Crystal record: Pb2ZnO2Cl2 (C2/m)

Pb2ZnO2Cl2 was built from Pb2CdO2I2 (C2/m; itself a constructed crystal) by replacing Cd by Zn, then replacing I by Cl.

Structure relaxed by r2SCAN+rVV10 in our DFT code. Also run on that structure: the hybrid HSE06 (our DFT code). Relaxed separately: rVV10 (our DFT code).

Computing times, on virtual CPUs of a shared AMD EPYC server
Method | k-points | One run
r2SCAN+rVV10 (our DFT code) | 7×7×4 | 45 s on 1 CPU
rVV10 (our DFT code) | 7×7×4 | 31 s on 1 CPU
r2SCAN+rVV10 (our DFT code, second run) | 7×7×4 | 28 s on 1 CPU
HSE06 (our DFT code) | 4×4×2 | 40 s on 1 CPU
M06-SX (VASP) | 4×4×2 | not given
One run is the wall time to compute the 7-atom cell from scratch, at fixed geometry with those k-points, plus any analysis of its bands, orbitals and charges, which differs between methods.

Spin-orbit coupling is left out of the properties listed below, though the crystal holds Pb.

Property | r2SCAN+rVV10 | HSE06 | rVV10
Band gap (eV) | 2.90 | 3.53 | 2.39
Formation energy (eV/atom) | −1.501 | n/a | −1.439
Volume per atom (Å³) | 19.74 | n/a | 20.59
Bulk modulus (GPa) | n/a | n/a | 47
Harmonic-mean electron mass (m_e) | 0.448 | n/a | 0.480
Harmonic-mean hole mass (m_e) | 1.04 | n/a | 1.11

In r2SCAN+rVV10 the gap is indirect; the valence edge is mainly O p and Cl p; the conduction edge is mainly Pb p. BEEF-vdW in the program VASP disagrees on the bulk modulus, giving 27 GPa.

At 0 K, r2SCAN+rVV10 finds no imaginary vibration at the zone centre.

data_Pb2ZnO2Cl2
_symmetry_space_group_name_H-M 'C2/m'
_symmetry_Int_Tables_number 12
_cell_length_a 11.461
_cell_length_b 3.786
_cell_length_c 7.493
_cell_angle_alpha 90
_cell_angle_beta 121.8
_cell_angle_gamma 90
loop_
_atom_site_label
_atom_site_fract_x
_atom_site_fract_y
_atom_site_fract_z
O1 0.1821 0 0.063
Zn1 0 0 0
Cl1 0.5622 0 0.2911
Pb1 0.1871 0 0.7551

Zn has 4 Cl at 2.69 and 2 O at 1.88 Å; Pb has 3 O at 2.34 to 2.35 Å.